Relaxed crystal structures

K4CrO4 (P-1), relaxed in r2SCAN:
{"group": "P-1", "cell": {"a": 6.324, "b": 6.437, "c": 9.227, "alpha": 72.75, "beta": 80.42, "gamma": 67.01}, "sites": [["K", "2i", 0.2193, 0.4628, 0.125], ["K", "2i", 0.2446, 0.9245, 0.3477], ["K", "2i", 0.2516, 0.2723, 0.5399], ["K", "2i", 0.2789, 0.0037, 0.9417], ["Cr", "2i", 0.2642, 0.6564, 0.7471], ["O", "2i", 0.0459, 0.7897, 0.8773], ["O", "2i", 0.1052, 0.6736, 0.5993], ["O", "2i", 0.4335, 0.3633, 0.8374], ["O", "2i", 0.441, 0.829, 0.6862]]}

Cs4RuO4 (C2/m), relaxed in r2SCAN:
{"group": "C2/m", "cell": {"a": 10.41, "b": 6.693, "c": 6.712, "beta": 108.56}, "sites": [["Cs", "4i", 0.1892, 0, 0.5822], ["Cs", "4i", 0.3813, 0, 0.1505], ["Ru", "2a", 0, 0, 0], ["O", "8j", 0.1022, 0.2002, 0.1824]]}

Cs4OsO4 (C2/m), relaxed in r2SCAN:
{"group": "C2/m", "cell": {"a": 10.457, "b": 6.704, "c": 6.765, "beta": 109.07}, "sites": [["Cs", "4i", 0.1908, 0, 0.5837], ["Cs", "4i", 0.3816, 0, 0.1513], ["Os", "2a", 0, 0, 0], ["O", "8j", 0.1039, 0.1999, 0.1804]]}

K4OsO4 (C2/m), relaxed in r2SCAN:
{"group": "C2/m", "cell": {"a": 9.222, "b": 6.278, "c": 6.153, "beta": 106.29}, "sites": [["K", "4i", 0.1922, 0, 0.5836], ["K", "4i", 0.3774, 0, 0.1359], ["Os", "2a", 0, 0, 0], ["O", "8j", 0.1077, 0.2128, 0.199]]}

K4ReO4 (C2/m), relaxed in r2SCAN:
{"group": "C2/m", "cell": {"a": 9.401, "b": 6.254, "c": 6.239, "beta": 106.96}, "sites": [["K", "4i", 0.1952, 0, 0.5816], ["K", "4i", 0.3802, 0, 0.1342], ["Re", "2a", 0, 0, 0], ["O", "8j", 0.1103, 0.2095, 0.1975]]}
